Relaxed point defects in Zr3GaC2 (P63/mmc)

Each is one defect in a periodic cell, named by the atoms that it adds and removes. Nearby atoms may have rearranged, and its site needn't be the most stable one. Unless it was free, the lattice is the bulk crystal's, which may come from another functional.

One Ga vacancy (C36Ga17Zr54), relaxed in r2SCAN:
107
Lattice="-10.0342 0 0 5.0171 -8.6899 0 0 0 19.4848" pbc="T T T"
Zr -1.675 -8.685 0.008
Zr 1.675 -8.685 0.008
Zr -3.342 -5.798 0.008
Zr 0 -5.793 0.007
Zr 3.342 -5.798 0.008
Zr -1.667 -2.897 0.008
Zr 1.667 -2.897 0.008
Zr 0 0 0.038
C 0 -7.72 1.41
C -5.017 -4.85 1.417
C -1.668 -4.83 1.41
C 1.668 -4.83 1.41
C -6.709 -1.92 1.417
C -3.326 -1.92 1.417
C -3.351 -7.728 1.463
C 3.351 -7.728 1.463
C 0 -1.924 1.463
Zr -1.667 -6.756 2.613
Zr 1.667 -6.756 2.613
Zr -5.017 -6.724 2.631
Zr -6.689 -3.862 2.579
Zr -3.346 -3.862 2.579
Zr 0 -3.869 2.613
Zr -8.332 -0.983 2.631
Zr -5.017 -0.967 2.579
Zr -1.702 -0.983 2.631
Ga 0 -5.793 4.871
Ga -6.773 -5.635 4.871
Ga -3.261 -5.635 4.871
Ga -8.266 -3.048 4.871
Ga -1.768 -3.048 4.871
Ga -5.017 -2.897 4.871
Ga -6.511 -0.007 4.871
Ga -3.523 -0.007 4.871
Zr -1.667 -6.756 7.129
Zr 1.667 -6.756 7.129
Zr -5.017 -6.724 7.112
Zr 0 -3.869 7.129
Zr -8.332 -0.983 7.112
Zr -1.702 -0.983 7.112
Zr -6.689 -3.862 7.163
Zr -3.346 -3.862 7.163
Zr -5.017 -0.967 7.163
C -3.351 -7.728 8.28
C 0 -7.72 8.332
C 3.351 -7.728 8.28
C -5.017 -4.85 8.326
C -1.668 -4.83 8.332
C 1.668 -4.83 8.332
C -6.709 -1.92 8.326
C -3.326 -1.92 8.326
C 0 -1.924 8.28
Zr -1.675 -8.685 9.734
Zr 1.675 -8.685 9.734
Zr -3.342 -5.798 9.734
Zr 0 -5.793 9.736
Zr 3.342 -5.798 9.734
Zr -1.667 -2.897 9.734
Zr 1.667 -2.897 9.734
Zr 0 0 9.705
Zr -5.017 -2.897 9.75
C -5.017 -6.762 11.14
C -6.69 -3.862 11.15
C -3.344 -3.862 11.15
C -8.364 -0.964 11.14
C -5.017 -0.965 11.15
C -1.67 -0.964 11.14
C -1.674 -6.759 11.152
C 1.674 -6.759 11.152
C 0 -3.861 11.152
Zr -3.348 -7.726 12.327
Zr 0 -7.725 12.337
Zr 3.348 -7.726 12.327
Zr -5.017 -4.831 12.333
Zr -1.673 -4.827 12.337
Zr 1.673 -4.827 12.337
Zr -6.692 -1.93 12.333
Zr -3.342 -1.93 12.333
Zr 0 -1.927 12.327
Ga -3.352 -5.805 14.614
Ga 0 -5.793 14.614
Ga 3.352 -5.805 14.614
Ga -5.017 -2.897 14.614
Ga -1.666 -2.884 14.614
Ga 1.666 -2.884 14.614
Ga -6.704 0 14.614
Ga -3.331 0 14.614
Ga 0 0 14.614
Zr -3.348 -7.726 16.901
Zr 0 -7.725 16.89
Zr 3.348 -7.726 16.901
Zr -5.017 -4.831 16.894
Zr -1.673 -4.827 16.89
Zr 1.673 -4.827 16.89
Zr -6.692 -1.93 16.894
Zr -3.342 -1.93 16.894
Zr 0 -1.927 16.901
C -5.017 -6.762 18.087
C -1.674 -6.759 18.076
C 1.674 -6.759 18.076
C -6.69 -3.862 18.077
C -3.344 -3.862 18.077
C 0 -3.861 18.076
C -8.364 -0.964 18.087
C -5.017 -0.965 18.077
C -1.67 -0.964 18.087
Zr -5.017 -2.897 19.477
